K5NaTe3 (P-62m)

K5NaTe3 was built from Rb5NaSe3 (P-62m; itself a randomly generated crystal) by replacing Rb by K, then replacing Se by Te.

We optimised the atoms and lattice with plane-wave PBE in Quantum ESPRESSO, keeping the symmetry. We then ran the hybrid HSE03 (VASP) and PBE+SOC (GPAW) on the result. For comparison we relaxed it with the machine-learned potential SevenNet-0.

Computing times, on virtual CPUs of a shared server
Method | k-points | One run
PBE (Quantum ESPRESSO) | 3×3×5 | 4.8 min on 2 CPUs
PBE+SOC (GPAW) | 3×3×5 | not given
r2SCAN (VASP) | 3×3×5 | not given
HSE03 (VASP) | 2×2×3 | not given
SevenNet-0 | n/a | under 1 s on 1 CPU
One run is the wall time to compute the 9-atom cell from scratch, at fixed geometry with those k-points, plus any analysis of its bands, orbitals and charges, which differs between methods.

A machine-learned potential finds that this structure, once disturbed, distorts and gains at least 105 meV per atom.

The crystal is hexagonal (P-62m). Its primitive cell in extended XYZ format, in Å:
9
Lattice="9.6282 0 0 -4.8141 8.3382 0 0 0 5.0517" pbc="T T T"
Na 0 0 0
Te 1.478 2.56 0
Te 6.672 0 0
Te -3.336 5.778 0
K 3.448 5.972 2.526
K -1.366 2.366 2.526
K 0 5.559 0
K 4.814 2.779 0
K 2.732 0 2.526

Property | Method and value
Band gap (eV) | PBE gives 1.11, HSE03 gives 1.61, PBE+SOC gives 1.01
Formation energy (eV/atom) | PBE gives −0.864, SevenNet-0 gives −0.936
Volume per atom (Å³) | PBE gives 45.06, SevenNet-0 gives 43.70
Bulk modulus (GPa) | SevenNet-0 gives 18
Harmonic-mean electron mass (m_e) | PBE gives 0.245, PBE+SOC gives 0.236
Highest TO phonon at Γ (cm⁻¹) | SevenNet-0 gives 190

In PBE the gap is nearly direct; the valence edge is mainly Te p; the conduction edge is mainly K s and Te s.

At 0 K, PBE in the program VASP finds a vibration that is very soft or unstable.